Relaxed structures from a DFT study of a free-standing 0.84 nm thick (001) film of NiSi (Pnma); 12 atomic layers, both faces Si-terminated and cut 0.59 Å above the next Ni layer, with 5.9 H atoms/nm² adsorbed in an ordered layer on the top face

They can include metastable forms, forms that only their symmetry keeps from distorting, and reference structures, such as a clean host or a free molecule. Many lattices were held, and may come from another functional.

A film (1 H, 6 Ni and 6 Si atoms), relaxed in PBEsol:
13
Lattice="3.3378 0 0 0 5.1166 0 0 0 22.4" pbc="T T F"
Si 2.5 3.552 7.639
Ni 0.831 5.038 8.064
Ni 0.831 2.523 8.701
Si 2.5 0.959 9.188
Si 0.831 4.205 10.211
Ni 2.499 2.627 10.764
Ni 2.5 0.083 11.419
Si 0.832 1.657 12.016
Si 2.501 3.529 12.956
Ni 0.831 5.092 13.487
Ni 0.832 2.512 14.15
Si 2.499 0.773 14.742
H 2.497 2.467 15.06

A film (1 H, 6 Ni and 6 Si atoms), relaxed in PBEsol:
13
Lattice="3.3378 0 0 0 5.1166 0 0 0 22.4" pbc="T T F"
Si 2.477 3.511 7.682
Ni 0.808 4.993 8.067
Ni 0.808 2.474 8.723
Si 2.477 0.904 9.23
Si 0.808 4.167 10.235
Ni 2.477 2.587 10.771
Ni 2.477 0.032 11.444
Si 0.808 1.62 11.996
Si 2.477 3.508 13.066
Ni 0.808 5.057 13.493
Ni 0.808 2.393 14.125
Si 2.477 0.812 14.802
H 2.477 0.402 16.257

A film (1 H, 6 Ni and 6 Si atoms), relaxed in r2SCAN:
13
Lattice="3.3378 0 0 0 5.1166 0 0 0 22.4" pbc="T T F"
Si 2.477 3.519 7.63
Ni 0.808 4.993 8.055
Ni 0.808 2.484 8.687
Si 2.477 0.905 9.215
Si 0.808 4.162 10.211
Ni 2.477 2.574 10.782
Ni 2.477 0.018 11.432
Si 0.808 1.617 12.017
Si 2.477 3.509 13.08
Ni 0.808 5.064 13.52
Ni 0.808 2.394 14.139
Si 2.477 0.821 14.844
H 2.477 0.395 16.278

A film (1 H, 6 Ni and 6 Si atoms), relaxed in PBEsol:
13
Lattice="3.3378 0 0 0 5.1166 0 0 0 22.4" pbc="T T F"
Si 2.443 3.452 7.757
Ni 0.774 4.934 8.153
Ni 0.774 2.419 8.787
Si 2.443 0.858 9.265
Si 0.774 4.115 10.303
Ni 2.443 2.532 10.815
Ni 2.443 5.109 11.541
Si 0.774 1.558 12.089
Si 2.443 3.409 12.998
Ni 0.774 5.018 13.731
Ni 0.774 2.508 14.24
Si 2.443 1.107 14.666
H 0.774 3.964 15.012

A film (1 H, 6 Ni and 6 Si atoms), relaxed in r2SCAN:
13
Lattice="3.3378 0 0 0 5.1166 0 0 0 22.4" pbc="T T F"
Si 2.443 3.452 7.708
Ni 0.774 4.934 8.134
Ni 0.774 2.431 8.758
Si 2.443 0.867 9.244
Si 0.774 4.114 10.272
Ni 2.443 2.523 10.821
Ni 2.443 5.098 11.521
Si 0.774 1.55 12.114
Si 2.443 3.405 12.994
Ni 0.774 5.03 13.781
Ni 0.774 2.509 14.249
Si 2.443 1.133 14.72
H 0.774 3.938 15.041
